Relaxed structures from a DFT study of NH adsorbed on α-quartz SiO2(0001) with 9.7 geminal silanols per nm²

They can include metastable forms and reference structures, such as a clean host or a free molecule. Learned potentials proposed many of the starting structures, and made any amorphous part.

A slab (H29NO84Si35), relaxed in r2SCAN+rVV10 with the first 56 atoms held:
149
Lattice="12.8783 0 0 -6.4392 11.153 0 0 0 26" pbc="T T F"
O 4.898 0.035 5
H 0.004 0.703 5.009
O 0.299 1.628 5
H 8.283 2.296 5.009
O 8.578 3.221 5
H 3.683 3.89 5.009
O 3.978 4.815 5
H -0.916 5.483 5.009
O -0.621 6.408 5
H 7.363 7.076 5.009
O 7.658 8.001 5
H 2.764 8.669 5.009
O 3.058 9.595 5
H -1.836 10.263 5.009
H 6.634 0.006 5.192
H 2.035 1.599 5.192
H 10.314 3.192 5.192
H 5.714 4.786 5.192
H 1.115 6.379 5.192
H -3.485 7.972 5.192
H 4.794 9.565 5.192
O 7.541 0.274 5.441
O 2.942 1.867 5.441
O -1.658 3.46 5.441
O 6.621 5.053 5.441
O 2.022 6.647 5.441
O -2.578 8.24 5.441
O 5.701 9.833 5.441
Si 4.106 0.968 6.098
Si -0.493 2.562 6.098
Si 7.786 4.155 6.098
Si 3.187 5.748 6.098
Si -1.413 7.341 6.098
Si 6.866 8.935 6.098
Si 2.267 10.528 6.098
O 9.677 0.513 6.697
O 5.077 2.107 6.697
O 0.478 3.7 6.697
O 8.757 5.293 6.697
O 4.157 6.887 6.697
O -0.442 8.48 6.697
O -5.042 10.073 6.697
O -0.869 1.538 7.291
O 7.41 3.131 7.291
O 2.81 4.724 7.291
O -1.789 6.317 7.291
O 6.49 7.911 7.291
O 1.891 9.504 7.291
O -2.709 11.097 7.291
Si 10.744 0.739 7.89
Si 6.144 2.333 7.89
Si 1.545 3.926 7.89
Si -3.054 5.519 7.89
Si 5.224 7.113 7.89
Si 0.625 8.706 7.89
Si -3.974 10.299 7.89
O 6.619 0.914 8.488
O 2.029 2.513 8.492
O 10.303 4.101 8.488
O 5.707 5.692 8.477
O 1.087 7.281 8.476
O -3.503 8.883 8.494
O 4.77 10.466 8.478
O 10.078 1.574 9.101
O 5.458 3.162 9.093
O 0.861 4.76 9.096
O 9.144 6.35 9.092
O 4.541 7.941 9.095
O -0.043 9.543 9.101
O -4.662 11.146 9.089
Si 1.76 1.485 9.71
Si 10.034 3.07 9.704
Si 5.412 4.66 9.685
Si 0.815 6.256 9.695
Si -3.785 7.84 9.695
Si 4.496 9.437 9.69
Si -0.076 11.038 9.706
O 3.95 4.881 10.327
O 7.624 8.026 10.342
O 4.924 0.091 10.406
O 0.333 1.744 10.419
O 8.569 3.273 10.358
O -0.641 6.47 10.365
O 3.047 9.637 10.37
O 7.51 0.127 10.82
O 2.914 1.689 10.822
O -1.716 3.311 10.835
O 6.54 4.878 10.821
O 1.957 6.514 10.808
O -2.658 8.076 10.833
O 5.64 9.677 10.808
Si 4.195 1.011 11.518
Si -0.396 2.685 11.524
Si 7.849 4.201 11.47
Si 3.245 5.797 11.458
Si -1.353 7.392 11.487
Si 6.927 8.965 11.456
Si 2.354 10.577 11.489
O -4.855 10.04 11.949
O 9.879 0.497 12.001
O 8.904 5.319 11.96
O 4.325 6.877 11.985
O -0.292 8.489 12.006
O 5.223 2.111 12.083
O 0.6 3.812 12.085
O 2.802 4.938 12.74
O 3.73 0.125 12.796
O -0.848 1.796 12.807
O 7.427 3.364 12.783
O -1.806 6.551 12.793
O 6.484 8.153 12.778
O 1.889 9.741 12.793
Si -3.947 10.35 13.247
Si 10.792 0.876 13.284
Si 6.171 2.502 13.343
Si -3.069 5.651 13.26
Si 5.241 7.237 13.272
Si 0.639 8.841 13.285
Si 1.586 4.093 13.402
O 2.144 2.408 13.591
H 1.759 1.513 13.938
O 6.918 1.244 14.046
O -2.343 4.394 13.965
O 6 6.012 13.999
O 1.374 7.585 13.994
O -3.245 9.118 14.004
O 5.12 10.782 13.991
H -0.394 4.859 14.127
H 6.509 0.374 14.217
H 10.138 3.524 14.162
H 5.635 5.115 14.183
H 0.946 6.734 14.214
H -3.645 8.235 14.17
H 4.707 9.912 14.172
H -5.878 11.038 14.222
O 1.52 0.095 14.252
H 8.9 1.548 14.289
O 9.855 1.744 14.305
H 7.927 6.355 14.258
O 8.884 6.546 14.274
H 3.373 7.964 14.274
O 4.327 8.154 14.276
H -1.22 9.542 14.309
O -0.269 9.743 14.306
O 5.333 3.447 14.361
O 0.547 4.957 14.352
H 4.347 3.329 14.536
N 2.636 3.338 14.716
H 2.094 3.035 15.527

A slab (H29NO84Si35, net moment 2 μB), relaxed in r2SCAN+rVV10 with the first 56 atoms held:
149
Lattice="12.8783 0 0 -6.4392 11.153 0 0 0 26" pbc="T T F"
O 4.898 0.035 5
H 0.004 0.703 5.009
O 0.299 1.628 5
H 8.283 2.296 5.009
O 8.578 3.221 5
H 3.683 3.89 5.009
O 3.978 4.815 5
H -0.916 5.483 5.009
O -0.621 6.408 5
H 7.363 7.076 5.009
O 7.658 8.001 5
H 2.764 8.669 5.009
O 3.058 9.595 5
H -1.836 10.263 5.009
H 6.634 0.006 5.192
H 2.035 1.599 5.192
H 10.314 3.192 5.192
H 5.714 4.786 5.192
H 1.115 6.379 5.192
H -3.485 7.972 5.192
H 4.794 9.565 5.192
O 7.541 0.274 5.441
O 2.942 1.867 5.441
O -1.658 3.46 5.441
O 6.621 5.053 5.441
O 2.022 6.647 5.441
O -2.578 8.24 5.441
O 5.701 9.833 5.441
Si 4.106 0.968 6.098
Si -0.493 2.562 6.098
Si 7.786 4.155 6.098
Si 3.187 5.748 6.098
Si -1.413 7.341 6.098
Si 6.866 8.935 6.098
Si 2.267 10.528 6.098
O 9.677 0.513 6.697
O 5.077 2.107 6.697
O 0.478 3.7 6.697
O 8.757 5.293 6.697
O 4.157 6.887 6.697
O -0.442 8.48 6.697
O -5.042 10.073 6.697
O -0.869 1.538 7.291
O 7.41 3.131 7.291
O 2.81 4.724 7.291
O -1.789 6.317 7.291
O 6.49 7.911 7.291
O 1.891 9.504 7.291
O -2.709 11.097 7.291
Si 10.744 0.739 7.89
Si 6.144 2.333 7.89
Si 1.545 3.926 7.89
Si -3.054 5.519 7.89
Si 5.224 7.113 7.89
Si 0.625 8.706 7.89
Si -3.974 10.299 7.89
O 6.617 0.913 8.485
O 2.015 2.505 8.485
O 10.296 4.1 8.487
O 5.695 5.693 8.486
O 1.097 7.286 8.485
O -3.494 8.879 8.479
O 4.777 10.473 8.486
O 10.063 1.575 9.095
O 5.466 3.168 9.096
O 0.864 4.76 9.094
O 9.147 6.355 9.095
O 4.548 7.949 9.097
O -0.053 9.541 9.095
O -4.652 11.131 9.097
Si 1.746 1.474 9.699
Si 10.025 3.069 9.701
Si 5.426 4.662 9.7
Si 0.822 6.254 9.697
Si -3.768 7.851 9.694
Si 4.509 9.443 9.701
Si -0.093 11.034 9.698
O 4.893 0.088 10.372
O 0.294 1.678 10.376
O 8.577 3.284 10.383
O 3.972 4.867 10.375
O -0.631 6.462 10.37
O 7.656 8.069 10.36
O 3.055 9.649 10.376
O 7.488 0.117 10.819
O 2.889 1.712 10.817
O -1.709 3.301 10.82
O 6.567 4.9 10.821
O 1.962 6.486 10.82
O -2.63 8.088 10.817
O 5.651 9.684 10.82
Si 4.186 1.03 11.482
Si -0.413 2.618 11.487
Si 7.866 4.224 11.492
Si 3.261 5.805 11.484
Si -1.333 7.403 11.483
Si 6.949 8.995 11.481
Si 2.347 10.589 11.485
O 9.855 0.53 11.99
O 5.257 2.124 11.984
O 0.658 3.711 11.991
O 8.926 5.323 12.004
O 4.323 6.904 11.991
O -0.259 8.496 11.984
O -4.866 10.085 12.008
O 3.738 0.202 12.795
O -0.862 1.789 12.801
O 7.413 3.39 12.801
O 2.816 4.976 12.798
O -1.779 6.575 12.796
O 6.495 8.14 12.77
O 1.898 9.761 12.799
Si 10.764 0.888 13.285
Si 6.164 2.48 13.281
Si 1.566 4.072 13.286
Si -3.027 5.672 13.292
Si 5.247 7.253 13.277
Si 0.647 8.854 13.281
Si -3.945 10.448 13.294
O 6.905 1.23 13.992
O 2.306 2.827 14.005
O -2.274 4.413 13.979
O 5.965 6.002 14.006
O 1.39 7.606 13.995
O -3.186 9.206 13.998
O 5.053 10.789 14.009
H 6.496 0.361 14.178
H 1.902 1.953 14.184
H 10.189 3.551 14.179
H 5.557 5.13 14.178
H 0.981 6.736 14.178
H 4.648 9.909 14.151
O 1.576 0.208 14.297
H 8.887 1.596 14.28
O 9.841 1.788 14.292
H 4.279 3.174 14.277
O 5.233 3.371 14.29
H -0.315 4.781 14.274
O 0.64 4.974 14.289
H 7.994 6.397 14.331
O 8.952 6.555 14.329
H 3.368 7.97 14.263
O 4.323 8.162 14.285
H -3.627 8.378 14.269
H -1.234 9.554 14.278
O -0.279 9.75 14.288
H -5.811 11.142 14.31
N 6.928 8.674 15.754
H 6.131 8.778 16.411
